Relaxed structures: Pnma CaSnO3(100) on P21/c SrNb2O6(010)

2 cells of CaSnO3(100) on 1 of SrNb2O6(010), with [010] along [100]; the film is strained by −0.1% and −2.5% in the plane and +1.0% along its normal. The learned potential PET-MAD placed the film on the substrate, for up to three pairs of terminations. DFT then relaxed up to 6 Å on each side of the interface, with the rest of the substrate held and the rest of the film rigid, and the same atoms of each slab alone.

The interface (28 Ca, 28 Nb, 168 O, 28 Sn and 14 Sr atoms), relaxed in r2SCAN+rVV10:
266
Lattice="7.6884 0 0 0.068 11.0025 0 0 0 53.76" pbc="T T F"
O 0.099 0.201 7.345
O 3.734 0.201 7.35
O 5.832 9.204 7.691
O 0.255 3.302 7.792
O 3.609 3.3 7.78
O 1.987 9.255 8.234
Nb 4.014 9.541 8.342
Nb 7.737 9.536 8.347
Nb 0.029 1.71 8.563
Nb 3.827 1.713 8.56
Sr 5.801 6.055 8.569
O 5.772 1.583 8.671
Sr 1.95 4.874 8.811
O 4.091 7.686 9.14
O 7.527 7.682 9.135
O 1.931 1.407 9.153
O 4.181 10.475 9.87
O 7.539 10.477 9.868
O 4.127 5.146 10.028
O 7.457 5.14 10.037
O 1.95 6.826 10.527
O 4.099 2.285 10.559
O 7.466 2.269 10.567
O 1.949 3.935 11.149
Nb 3.752 7.103 11.06
Nb 7.729 7.112 11.081
Sr 2.001 10.733 11.124
O 5.804 7.087 11.245
Sr 5.778 0.515 11.448
Nb 0.078 3.896 11.454
Nb 4.008 3.913 11.482
O 0.438 8.676 12.045
O 5.802 4.04 12.073
O 3.497 8.668 12.063
O 0.259 5.815 12.494
O 3.66 5.803 12.495
O 0.265 0.287 12.862
O 3.586 0.286 12.857
O 0.396 3.179 13.329
O 3.467 3.17 13.3
O 5.842 9.581 13.289
O 5.764 1.617 13.899
Sr 5.804 5.926 13.886
Nb 0.148 9.415 13.931
Nb 4.077 9.429 13.891
Nb 7.609 1.587 14.237
Nb 3.679 1.573 14.277
Sr 1.952 5.076 14.282
O 1.992 9.386 14.269
O 7.36 7.824 14.839
O 1.915 1.422 14.88
O 4.289 7.832 14.868
O 4.171 10.717 15.312
O 7.491 10.716 15.306
O 4.137 5.216 15.65
O 7.457 5.214 15.655
O 4.255 2.331 16.093
O 7.326 2.322 16.122
O 1.949 6.923 16.082
O 1.958 3.885 16.692
Nb 3.713 7.074 16.684
Nb 7.643 7.088 16.724
Sr 1.986 10.578 16.679
Nb 0.114 3.914 17.03
Sr 5.77 0.425 17.075
Nb 4.043 3.928 17.07
O 5.798 7.118 17.062
O 0.43 8.68 17.632
O 5.808 4.079 17.673
O 3.501 8.671 17.661
O 0.299 5.788 18.099
O 3.62 5.787 18.105
O 0.265 0.287 18.448
O 3.586 0.286 18.443
O 0.396 3.179 18.915
O 3.467 3.17 18.886
O 5.842 9.581 18.875
O 5.764 1.617 19.485
Sr 5.804 5.926 19.473
Nb 0.148 9.415 19.517
Nb 4.077 9.429 19.478
Nb 7.609 1.587 19.824
Nb 3.679 1.573 19.863
Sr 1.952 5.076 19.868
O 1.992 9.386 19.855
O 7.36 7.824 20.425
O 1.915 1.422 20.466
O 4.289 7.832 20.455
O 4.171 10.717 20.898
O 7.491 10.716 20.892
O 3.954 5.336 21.272
O 7.634 5.322 21.278
O 4.313 2.343 21.629
O 7.283 2.33 21.669
O 1.96 7.405 21.924
Nb 3.809 7.087 22.32
Nb 7.647 7.083 22.324
O 1.963 3.862 22.448
O 5.797 7.096 22.398
Sr 2.002 10.363 22.396
Nb 0.034 3.865 22.623
Nb 4.004 3.881 22.625
Sr 5.779 0.381 22.699
O 5.814 4.29 22.968
O 0.309 5.82 23.811
O 3.615 5.816 23.808
O 0.06 8.371 23.787
O 3.87 8.366 23.782
O 0.298 0.4 23.869
O 3.585 0.401 23.869
O 3.895 3.169 24.382
O 7.701 3.177 24.39
O 5.791 1.349 25.242
Sr 1.968 4.39 25.266
O 5.816 6.846 25.317
Nb 0.081 1.346 25.399
Nb 3.811 1.347 25.4
Nb 0.051 7.273 25.447
Nb 3.933 7.268 25.454
Sr 5.808 4.26 25.562
O 1.974 7.514 25.592
O 1.947 1.984 25.683
O 0.328 5.646 26.569
O 3.607 5.651 26.566
O 0.405 0.084 26.74
O 3.47 0.088 26.739
O 4.228 2.767 27.115
O 7.37 2.762 27.122
O 4.211 8.245 27.055
O 7.439 8.243 27.056
Ca 1.939 1.614 28.011
Ca 1.974 7.066 27.992
O 5.807 5.042 28.069
O 5.841 10.439 28.217
Sn 3.925 4.396 28.283
Sn 7.688 4.397 28.282
Sn 0.064 9.894 28.301
Sn 3.925 9.897 28.303
O 1.961 3.918 28.368
Ca 5.794 1.693 28.508
O 1.993 9.274 28.536
Ca 5.829 7.254 28.59
O 0.46 6.062 29.416
O 3.479 6.062 29.418
O 0.458 0.534 29.472
O 3.41 0.535 29.477
O 4.261 3.319 29.998
O 7.334 3.321 29.997
O 4.336 8.76 29.969
O 7.326 8.76 29.968
Ca 1.965 4.471 30.79
Ca 1.999 9.968 30.828
O 5.787 1.068 30.884
O 5.821 6.521 30.888
Sn 0.022 1.639 31.139
Sn 3.866 1.639 31.139
Sn 0.053 7.126 31.145
Sn 3.904 7.126 31.144
O 1.946 2.251 31.367
O 1.98 7.724 31.369
Ca 5.835 9.829 31.425
Ca 5.8 4.292 31.462
O 0.475 5.466 32.289
O 3.466 5.465 32.284
O 0.5 10.976 32.297
O 3.508 10.975 32.294
O 4.292 2.721 32.84
O 7.3 2.724 32.843
O 4.326 8.222 32.84
O 7.334 8.225 32.843
Ca 1.94 1.56 33.673
Ca 1.974 7.061 33.673
O 5.807 4.984 33.761
O 5.841 10.485 33.761
Sn 0.041 4.387 33.998
Sn 3.884 4.388 33.997
Sn 0.075 9.888 33.998
Sn 3.918 9.889 33.997
O 1.962 3.789 34.233
O 1.996 9.291 34.233
Ca 5.793 1.713 34.32
Ca 5.827 7.214 34.32
O 0.434 0.55 35.152
O 3.444 0.554 35.151
O 0.468 6.051 35.152
O 3.477 6.056 35.151
O 4.297 3.3 35.71
O 7.305 3.303 35.711
O 4.331 8.802 35.71
O 7.339 8.805 35.711
Ca 1.966 4.465 36.543
Ca 2 9.967 36.543
O 5.789 1.039 36.632
O 5.823 6.54 36.632
Sn 0.023 1.637 36.867
Sn 3.868 1.636 36.866
Sn 0.057 7.138 36.867
Sn 3.902 7.137 36.866
O 1.945 2.235 37.101
O 1.979 7.736 37.101
Ca 5.801 4.308 37.19
Ca 5.835 9.809 37.19
O 0.468 5.472 38.024
O 3.472 5.475 38.022
O 0.502 10.973 38.024
O 3.506 10.976 38.022
O 4.292 2.721 38.578
O 7.3 2.724 38.581
O 4.326 8.222 38.578
O 7.334 8.225 38.581
Ca 1.94 1.56 39.412
Ca 1.974 7.061 39.412
O 5.807 4.984 39.499
O 5.841 10.485 39.499
Sn 0.041 4.387 39.736
Sn 3.884 4.388 39.736
Sn 0.075 9.888 39.736
Sn 3.918 9.889 39.736
O 1.962 3.789 39.972
O 1.996 9.291 39.972
Ca 5.793 1.713 40.058
Ca 5.827 7.214 40.058
O 0.434 0.55 40.89
O 3.444 0.554 40.89
O 0.468 6.051 40.89
O 3.477 6.056 40.89
O 4.3 3.276 41.439
O 7.303 3.279 41.441
O 4.334 8.777 41.439
O 7.337 8.78 41.441
Ca 1.967 4.436 42.211
Ca 2.001 9.937 42.211
O 5.79 1.049 42.44
O 5.824 6.55 42.44
Sn 0.042 1.633 42.626
Sn 3.851 1.632 42.624
Sn 0.076 7.134 42.626
Sn 3.885 7.133 42.624
O 1.948 2.234 42.893
Ca 5.802 4.278 42.929
O 1.982 7.735 42.893
Ca 5.836 9.78 42.929
O 0.44 5.374 43.617
O 3.511 5.372 43.607
O 0.474 10.876 43.617
O 3.545 10.873 43.607
O 4.262 2.675 44.389
O 7.342 2.671 44.4
O 4.296 8.177 44.389
O 7.376 8.172 44.4
O 5.806 4.659 45.345
O 5.84 10.16 45.345
Ca 1.931 1.532 45.359
Sn 0.139 4.433 45.374
Sn 3.783 4.435 45.371
Ca 1.965 7.033 45.359
Sn 0.173 9.935 45.374
Sn 3.817 9.936 45.371
Ca 5.783 1.432 45.809
O 1.962 3.694 45.839
Ca 5.817 6.933 45.809
O 1.996 9.195 45.839
O 0.16 0.579 46.426
O 3.704 0.585 46.415
O 0.194 6.08 46.426
O 3.738 6.086 46.415

The strained slab of Pnma CaSnO3(100) alone (28 Ca, 84 O and 28 Sn atoms), relaxed in r2SCAN+rVV10:
140
Lattice="7.6884 0 0 0.068 11.0025 0 0 0 33.6" pbc="T T F"
O 4.031 2.691 7.256
O 7.577 2.692 7.253
O 4.065 8.192 7.257
O 7.611 8.194 7.253
Ca 1.955 1.835 7.84
O 5.809 5.064 7.839
Ca 1.989 7.336 7.84
O 5.843 10.565 7.839
Ca 5.803 1.736 8.3
O 1.963 4.129 8.303
Sn 3.984 4.34 8.296
Sn 7.633 4.34 8.296
Ca 5.837 7.237 8.3
O 1.997 9.63 8.303
Sn 4.018 9.841 8.296
Sn 7.667 9.841 8.296
O 0.398 0.6 9.27
O 3.475 0.598 9.275
O 0.432 6.101 9.27
O 3.509 6.099 9.275
O 4.254 3.41 10.061
O 7.337 3.409 10.055
O 4.288 8.911 10.061
O 7.371 8.91 10.055
Ca 1.968 4.506 10.731
Ca 2.002 10.008 10.731
O 5.788 1.044 10.768
O 5.822 6.545 10.768
Sn 3.886 1.645 11.04
Sn 7.693 1.645 11.04
Sn 3.92 7.146 11.04
Sn 7.727 7.146 11.04
O 1.946 2.226 11.225
O 1.98 7.727 11.225
Ca 5.802 4.34 11.46
Ca 5.836 9.841 11.46
O 0.436 0 12.225
O 3.438 0.001 12.222
O 0.47 5.502 12.225
O 3.472 5.503 12.222
O 4.294 2.726 12.773
O 7.301 2.728 12.776
O 4.328 8.227 12.773
O 7.335 8.23 12.776
Ca 1.941 1.565 13.607
Ca 1.975 7.066 13.607
O 5.809 4.989 13.694
O 5.843 10.49 13.694
Sn 0.042 4.391 13.931
Sn 3.886 4.393 13.93
Sn 0.076 9.893 13.931
Sn 3.92 9.894 13.93
O 1.964 3.794 14.167
O 1.998 9.296 14.167
Ca 5.795 1.718 14.253
Ca 5.829 7.219 14.253
O 0.435 0.555 15.085
O 3.445 0.559 15.085
O 0.469 6.056 15.085
O 3.479 6.061 15.085
O 4.299 3.305 15.644
O 7.306 3.308 15.644
O 4.333 8.806 15.644
O 7.34 8.809 15.644
Ca 1.968 4.47 16.476
Ca 2.002 9.972 16.476
O 5.791 1.044 16.566
O 5.825 6.545 16.566
Sn 0.025 1.642 16.8
Sn 3.869 1.641 16.799
Sn 0.059 7.143 16.8
Sn 3.903 7.142 16.799
O 1.947 2.239 17.034
O 1.981 7.741 17.034
Ca 5.802 4.313 17.124
Ca 5.837 9.814 17.124
O 0.469 5.477 17.957
O 3.473 5.48 17.955
O 0.503 10.978 17.957
O 3.507 10.981 17.955
O 4.294 2.726 18.511
O 7.301 2.728 18.514
O 4.328 8.227 18.511
O 7.335 8.23 18.514
Ca 1.941 1.565 19.345
Ca 1.975 7.066 19.345
O 5.809 4.989 19.433
O 5.843 10.49 19.433
Sn 0.042 4.391 19.67
Sn 3.886 4.393 19.669
Sn 0.076 9.893 19.67
Sn 3.92 9.894 19.669
O 1.964 3.794 19.905
O 1.998 9.296 19.905
Ca 5.795 1.718 19.992
Ca 5.829 7.219 19.992
O 0.435 0.555 20.823
O 3.445 0.559 20.823
O 0.469 6.056 20.823
O 3.479 6.061 20.823
O 4.301 3.28 21.373
O 7.304 3.284 21.375
O 4.335 8.782 21.373
O 7.338 8.785 21.375
Ca 1.969 4.441 22.144
Ca 2.003 9.942 22.144
O 5.792 1.054 22.373
O 5.826 6.555 22.373
Sn 0.044 1.638 22.559
Sn 3.853 1.637 22.558
Sn 0.078 7.139 22.559
Sn 3.887 7.138 22.558
O 1.949 2.239 22.826
O 1.983 7.74 22.826
Ca 5.803 4.283 22.862
Ca 5.837 9.785 22.862
O 3.512 5.377 23.54
O 3.546 10.878 23.54
O 0.442 5.379 23.55
O 0.476 10.88 23.55
O 4.263 2.68 24.322
O 7.344 2.676 24.334
O 4.297 8.181 24.322
O 7.378 8.177 24.334
Ca 1.932 1.536 25.293
Sn 0.141 4.438 25.308
Sn 3.785 4.44 25.305
O 5.808 4.664 25.278
Ca 1.966 7.038 25.293
Sn 0.175 9.94 25.308
Sn 3.819 9.941 25.305
O 5.842 10.165 25.278
Ca 5.785 1.437 25.742
Ca 5.819 6.938 25.742
O 1.964 3.699 25.772
O 1.998 9.2 25.772
O 3.705 0.59 26.348
O 3.74 6.091 26.348
O 0.161 0.584 26.359
O 0.195 6.085 26.359
